Relaxed structures: Fm-3m CaTe(100) on Pnnm OsSb2(110)

6 cells of CaTe(100) on 4 of OsSb2(110), with [011] along [1-10]; the film is strained by −0.4% and −4.4% in the plane and +1.0% along its normal. The learned potential PET-MAD placed the film on the substrate, for up to three pairs of terminations. DFT then relaxed up to 6 Å on each side of the interface, with the rest of the substrate held and the rest of the film rigid, and the same atoms of each slab alone.

The interface (36 Ca, 40 Os, 80 Sb and 36 Te atoms), relaxed in r2SCAN+rVV10:
192
Lattice="0 8.9629 0 -12.9023 0 0 0 0 53.76" pbc="T T F"
Sb -9.679 3.891 6.807
Sb -6.454 3.891 6.807
Sb -3.228 3.891 6.807
Sb -0.003 3.891 6.807
Sb -11.291 8.832 7.756
Sb -8.066 8.832 7.756
Sb -4.84 8.832 7.756
Sb -1.615 8.832 7.756
Os -11.294 2.426 8.442
Os -8.068 2.426 8.442
Os -4.843 2.426 8.442
Os -1.617 2.426 8.442
Os -9.679 6.877 8.539
Os -6.454 6.877 8.539
Os -3.228 6.877 8.539
Os -0.002 6.877 8.539
Sb -11.29 4.96 9.359
Sb -8.064 4.96 9.359
Sb -4.838 4.96 9.359
Sb -1.613 4.96 9.359
Sb -9.677 1.857 10.494
Sb -6.451 1.857 10.494
Sb -3.226 1.857 10.494
Sb 0 1.857 10.494
Sb -9.678 7.958 10.907
Sb -6.452 7.958 10.907
Sb -3.227 7.958 10.907
Sb -0.001 7.958 10.907
Sb -11.29 4.855 12.178
Sb -8.064 4.855 12.178
Sb -4.838 4.855 12.178
Sb -1.613 4.855 12.178
Os -9.677 2.887 12.966
Os -6.451 2.887 12.966
Os -3.226 2.887 12.966
Os 0 2.887 12.966
Os -11.29 7.368 12.966
Os -8.064 7.368 12.966
Os -4.838 7.368 12.966
Os -1.613 7.368 12.966
Sb -11.29 0.919 13.755
Sb -8.064 0.919 13.755
Sb -4.838 0.919 13.755
Sb -1.613 0.919 13.755
Sb -9.677 6.819 15.014
Sb -6.451 6.819 15.014
Sb -3.226 6.819 15.014
Sb 0 6.819 15.014
Sb -9.677 3.968 15.369
Sb -6.451 3.968 15.369
Sb -3.226 3.968 15.369
Sb 0 3.968 15.369
Sb -11.29 0.905 16.628
Sb -8.064 0.905 16.628
Sb -4.838 0.905 16.628
Sb -1.613 0.905 16.628
Os -11.29 3.418 17.416
Os -8.064 3.418 17.416
Os -4.838 3.418 17.416
Os -1.613 3.418 17.416
Os -9.677 7.9 17.416
Os -6.451 7.9 17.416
Os -3.226 7.9 17.416
Os 0 7.9 17.416
Sb -11.29 5.932 18.205
Sb -8.064 5.932 18.205
Sb -4.838 5.932 18.205
Sb -1.613 5.932 18.205
Sb -9.677 2.869 19.464
Sb -6.451 2.869 19.464
Sb -3.226 2.869 19.464
Sb 0 2.869 19.464
Sb -9.677 0.018 19.819
Sb -6.451 0.018 19.819
Sb -3.226 0.018 19.819
Sb 0 0.018 19.819
Sb -11.29 5.918 21.078
Sb -8.064 5.918 21.078
Sb -4.838 5.918 21.078
Sb -1.613 5.918 21.078
Os -9.677 3.95 21.866
Os -6.451 3.95 21.866
Os -3.226 3.95 21.866
Os 0 3.95 21.866
Os -11.29 8.431 21.866
Os -8.064 8.431 21.866
Os -4.838 8.431 21.866
Os -1.613 8.431 21.866
Sb -11.29 1.982 22.655
Sb -8.064 1.982 22.655
Sb -4.838 1.982 22.655
Sb -1.613 1.982 22.655
Sb -12.897 7.827 23.908
Sb -6.456 7.827 23.908
Sb -9.677 7.85 23.92
Sb -3.226 7.874 23.939
Sb -12.9 4.988 24.301
Sb -9.677 5.007 24.308
Sb -6.454 4.988 24.301
Sb -3.227 5.007 24.293
Sb -11.279 1.91 25.541
Sb -8.075 1.907 25.543
Sb -4.926 1.89 25.454
Sb -1.526 1.888 25.456
Os -12.885 8.867 26.212
Os -9.682 8.889 26.228
Os -6.46 8.866 26.214
Os -3.228 0.051 26.291
Os -4.858 4.428 26.331
Os -1.594 4.428 26.33
Os -11.293 4.494 26.369
Os -8.062 4.496 26.368
Sb -4.825 6.991 27.19
Sb -1.627 6.993 27.174
Sb -11.294 7.008 27.293
Sb -8.062 7.01 27.287
Sb -3.227 2.812 27.787
Sb -9.677 3.339 28.103
Sb -6.418 3.515 28.198
Sb -0.035 3.516 28.198
Ca -3.242 7.208 30.35
Ca -11.836 7.202 30.721
Ca -7.548 7.203 30.72
Te -5.375 0.414 30.836
Te -1.106 0.413 30.835
Te -9.691 4.884 30.789
Te -5.407 4.923 30.785
Te -1.076 4.922 30.782
Te -9.693 0.394 30.909
Ca -11.844 2.549 31.04
Ca -7.541 2.549 31.035
Ca -3.24 2.598 31.044
Te -3.242 7.05 33.944
Ca -5.377 0.321 34.011
Ca -1.106 0.321 34.011
Te -11.835 7.066 34.008
Te -7.55 7.066 34.008
Ca -9.693 0.339 34.052
Te -11.852 2.602 34.117
Te -7.534 2.602 34.116
Te -3.241 2.616 34.108
Ca -9.692 4.841 34.068
Ca -5.4 4.862 34.063
Ca -1.083 4.863 34.062
Te -9.693 0.354 37.246
Te -5.392 0.354 37.246
Te -1.091 0.354 37.246
Ca -11.843 2.595 37.246
Ca -7.542 2.595 37.246
Ca -3.241 2.595 37.246
Te -9.693 4.835 37.246
Te -5.392 4.835 37.246
Te -1.091 4.835 37.246
Ca -11.843 7.076 37.246
Ca -7.542 7.076 37.246
Ca -3.241 7.076 37.246
Ca -9.693 0.354 40.457
Ca -5.392 0.354 40.457
Ca -1.091 0.354 40.457
Te -11.843 2.595 40.457
Te -7.542 2.595 40.457
Te -3.241 2.595 40.457
Ca -9.693 4.835 40.457
Ca -5.392 4.835 40.457
Ca -1.091 4.835 40.457
Te -11.843 7.076 40.457
Te -7.542 7.076 40.457
Te -3.241 7.076 40.457
Te -9.691 0.355 43.628
Te -5.39 0.355 43.628
Te -1.089 0.355 43.628
Te -9.691 4.836 43.628
Te -5.39 4.836 43.628
Te -1.089 4.836 43.628
Ca -11.84 2.596 43.685
Ca -7.539 2.596 43.685
Ca -3.239 2.596 43.685
Ca -11.84 7.077 43.685
Ca -7.539 7.077 43.685
Ca -3.239 7.077 43.685
Ca -9.685 0.353 46.739
Ca -5.385 0.353 46.739
Ca -1.084 0.353 46.739
Ca -9.685 4.835 46.739
Ca -5.385 4.835 46.739
Ca -1.084 4.835 46.739
Te -11.836 2.594 46.922
Te -7.535 2.594 46.922
Te -3.234 2.594 46.922
Te -11.836 7.076 46.922
Te -7.535 7.076 46.922
Te -3.234 7.076 46.922

The strained slab of Fm-3m CaTe(100) alone (36 Ca and 36 Te atoms), relaxed in r2SCAN+rVV10:
72
Lattice="0 8.9629 0 -12.9023 0 0 0 0 30.24" pbc="T T F"
Te -5.394 4.847 7.049
Te -1.089 4.847 7.049
Te -9.693 0.366 7.051
Te -5.393 0.367 7.051
Te -1.091 0.366 7.051
Te -9.693 4.848 7.05
Ca -11.841 2.606 7.234
Ca -7.543 2.607 7.234
Ca -3.241 2.607 7.234
Ca -11.842 7.088 7.234
Ca -7.542 7.089 7.235
Ca -3.241 7.088 7.24
Ca -9.695 0.369 10.28
Ca -5.394 0.368 10.279
Ca -1.094 0.369 10.279
Te -11.847 2.609 10.343
Te -7.545 2.609 10.343
Te -3.245 2.609 10.343
Ca -9.695 4.849 10.281
Ca -5.394 4.85 10.28
Ca -1.094 4.849 10.281
Te -11.846 7.091 10.345
Te -7.545 7.091 10.344
Te -3.244 7.091 10.345
Te -9.695 0.369 13.514
Te -5.394 0.369 13.514
Te -1.094 0.369 13.514
Ca -11.846 2.609 13.514
Ca -7.545 2.609 13.514
Ca -3.244 2.609 13.514
Te -9.695 4.85 13.514
Te -5.394 4.85 13.514
Te -1.094 4.85 13.514
Ca -11.846 7.091 13.514
Ca -7.545 7.091 13.514
Ca -3.244 7.091 13.514
Ca -9.695 0.369 16.725
Ca -5.394 0.369 16.725
Ca -1.094 0.369 16.725
Te -11.846 2.609 16.725
Te -7.545 2.609 16.725
Te -3.244 2.609 16.725
Ca -9.695 4.85 16.725
Ca -5.394 4.85 16.725
Ca -1.094 4.85 16.725
Te -11.846 7.091 16.725
Te -7.545 7.091 16.725
Te -3.244 7.091 16.725
Te -9.694 0.369 19.896
Te -5.393 0.369 19.896
Te -1.092 0.369 19.896
Te -9.694 4.851 19.896
Te -5.393 4.851 19.896
Te -1.092 4.851 19.896
Ca -11.843 2.611 19.954
Ca -7.542 2.611 19.954
Ca -3.241 2.611 19.954
Ca -11.843 7.092 19.954
Ca -7.542 7.092 19.954
Ca -3.241 7.092 19.954
Ca -9.688 0.368 23.008
Ca -5.387 0.368 23.008
Ca -1.086 0.368 23.008
Ca -9.688 4.85 23.008
Ca -5.387 4.85 23.008
Ca -1.086 4.85 23.008
Te -11.839 2.609 23.191
Te -7.538 2.609 23.191
Te -3.237 2.609 23.191
Te -11.839 7.09 23.191
Te -7.538 7.09 23.191
Te -3.237 7.09 23.191
